Relaxed structures: Im-3m V(110) on F-43m AlSb(110)

9 cells of V(110) on 2 of AlSb(110), with [1-1-1] along [1-1-2]; the film is strained by −2.4% and −2.4% in the plane and +3.4% along its normal. The learned potential PET-MAD placed the film on the substrate, for up to three pairs of terminations. DFT then relaxed up to 6 Å on each side of the interface, with the rest of the substrate held and the rest of the film rigid, and the same atoms of each slab alone.

The interface (Al22Sb22V54), relaxed in r2SCAN+rVV10:
98
Lattice="4.3594 6.1652 0 -4.3594 6.1652 0 0 0 50.4" pbc="T T F"
Sb -2.184 7.9 7.693
Sb 2.175 7.9 7.693
Al -0.007 0.486 8.503
Al -0.007 6.652 8.503
Al -2.177 9.221 10.021
Al 2.182 9.221 10.021
Sb 0.002 4.606 10.159
Sb 0.002 10.772 10.159
Al -0.001 0.02 12.319
Al -0.001 6.186 12.319
Sb -2.178 7.736 12.274
Sb 2.181 7.736 12.274
Al -2.18 3.083 14.476
Al 2.18 3.083 14.476
Sb 0 4.624 14.476
Sb 0 10.789 14.476
Al 0 0 16.656
Al 0 6.165 16.656
Sb -2.18 7.707 16.656
Sb 2.18 7.707 16.656
Al -2.18 3.083 18.836
Al 2.18 3.083 18.836
Sb 0 4.624 18.836
Sb 0 10.789 18.836
Al 0 0 21.015
Al 0 6.165 21.015
Sb -2.18 7.707 21.015
Sb 2.18 7.707 21.015
Al -2.18 3.083 23.195
Al 2.18 3.083 23.195
Sb 0 4.624 23.195
Sb 0 10.789 23.195
Al -0.012 6.189 25.333
Sb -2.172 7.706 25.341
Al -4.329 6.143 25.39
Sb 2.192 7.662 25.357
Al 2.162 3.212 27.392
Sb -0.1 4.59 27.437
Al 2.14 9.12 27.575
Sb 0.061 10.812 27.603
Sb 2.035 7.511 29.793
Sb -2.581 8.432 29.828
Al 0.558 5.081 29.946
Al -4.072 5.824 30.022
V -0.302 1.717 31.817
V -0.765 9.296 31.865
V -1.242 4.529 32.004
V 2.615 5.819 31.962
V 0.211 6.644 32
V -2.156 7.04 31.984
V 1.176 3.733 32.077
V 1.63 8.724 32.134
V 0.68 11.28 32.364
V 1.668 2.382 34.149
V -0.727 3.094 34.132
V -0.284 7.895 34.144
V 0.178 0.388 34.199
V 3.066 4.449 34.194
V 0.718 5.166 34.177
V -1.685 5.824 34.204
V 2.153 7.194 34.154
V 1.187 9.931 34.305
V -0.249 1.712 36.328
V 1.193 3.777 36.341
V -2.2 7.192 36.348
V 1.683 8.568 36.347
V -1.228 4.443 36.387
V 2.63 5.827 36.371
V 0.205 6.518 36.356
V -0.759 9.25 36.372
V 0.699 11.307 36.388
V 0.22 0.349 38.552
V 1.673 2.404 38.552
V -0.749 3.089 38.552
V 3.126 4.459 38.552
V 0.705 5.144 38.552
V -1.717 5.829 38.552
V 2.158 7.199 38.552
V -0.264 7.884 38.552
V 1.189 9.939 38.552
V -0.263 1.717 40.735
V 1.19 3.772 40.735
V -1.232 4.457 40.735
V 2.643 5.827 40.735
V 0.221 6.512 40.735
V -2.201 7.197 40.735
V 1.674 8.567 40.735
V -0.748 9.252 40.735
V 0.705 11.307 40.735
V 0.222 0.346 42.776
V 1.675 2.401 42.776
V -0.747 3.086 42.776
V 3.128 4.456 42.776
V 0.706 5.141 42.776
V -1.716 5.826 42.776
V 2.159 7.196 42.776
V -0.262 7.881 42.776
V 1.191 9.937 42.776

The strained slab of Im-3m V(110) alone (V54), relaxed in r2SCAN+rVV10:
54
Lattice="4.3594 6.1652 0 -4.3594 6.1652 0 0 0 24" pbc="T T F"
V -0.27 1.693 6.656
V 1.184 3.749 6.656
V -1.237 4.434 6.656
V 2.637 5.804 6.656
V 0.215 6.489 6.655
V -2.206 7.174 6.656
V 1.669 8.544 6.656
V -0.754 9.229 6.655
V 0.699 11.284 6.656
V 0.215 0.324 8.736
V 1.668 2.379 8.736
V -0.754 3.064 8.736
V 3.121 4.434 8.736
V 0.699 5.119 8.736
V -1.722 5.804 8.736
V 2.152 7.174 8.736
V -0.269 7.859 8.736
V 1.184 9.914 8.735
V -0.269 1.694 10.895
V 1.184 3.749 10.895
V -1.238 4.434 10.894
V 2.637 5.804 10.895
V 0.215 6.489 10.895
V -2.207 7.174 10.895
V 1.668 8.544 10.894
V -0.754 9.229 10.894
V 0.699 11.284 10.894
V 0.216 0.323 13.079
V 1.669 2.378 13.079
V -0.753 3.063 13.079
V 3.122 4.433 13.079
V 0.7 5.118 13.079
V -1.722 5.803 13.079
V 2.153 7.173 13.079
V -0.269 7.858 13.079
V 1.184 9.913 13.079
V -0.268 1.691 15.262
V 1.185 3.746 15.262
V -1.237 4.431 15.262
V 2.638 5.801 15.262
V 0.217 6.486 15.262
V -2.205 7.171 15.262
V 1.67 8.541 15.262
V -0.752 9.226 15.262
V 0.701 11.281 15.262
V 0.217 0.32 17.303
V 1.671 2.375 17.303
V -0.751 3.06 17.303
V 3.124 4.43 17.303
V 0.702 5.115 17.303
V -1.72 5.8 17.303
V 2.155 7.17 17.303
V -0.267 7.855 17.303
V 1.186 9.911 17.303
